Relaxed surfaces of PdBi2 (I4/mmm)

Miller indices refer to the conventional cell with roughly a = 3.4 Å, c = 13.0 Å. A slab's termination, or an adsorbate's site, needn't be the most stable one. Unless it was free, the lattice is the bulk crystal's, which may come from another functional.

A (001) slab (4 Bi and 2 Pd atoms), relaxed in r2SCAN+rVV10:
6
Lattice="3.3659 0 0 0 3.3659 0 0 0 24.4913" pbc="T T F"
Bi 0 0 7.267
Pd 1.683 1.683 9.019
Bi 0 0 10.771
Bi 1.683 1.683 13.721
Pd 0 0 15.472
Bi 1.683 1.683 17.224
